Relaxed crystal structures

LiLa2TaO6 (I4/m), relaxed in r2SCAN:
{"group": "I4/m", "cell": {"a": 5.623, "c": 7.941}, "sites": [["La", "4d", 0, 0.5, 0.25], ["Li", "2a", 0, 0, 0], ["Ta", "2b", 0, 0, 0.5], ["O", "4e", 0, 0, 0.2528], ["O", "8h", 0.1923, 0.3278, 0]]}

NaLa2TaO6 (I4/m), relaxed in r2SCAN:
{"group": "I4/m", "cell": {"a": 5.742, "c": 8.159}, "sites": [["La", "4d", 0, 0.5, 0.25], ["Na", "2a", 0, 0, 0], ["Ta", "2b", 0, 0, 0.5], ["O", "4e", 0, 0, 0.2607], ["O", "8h", 0.1885, 0.3491, 0]]}
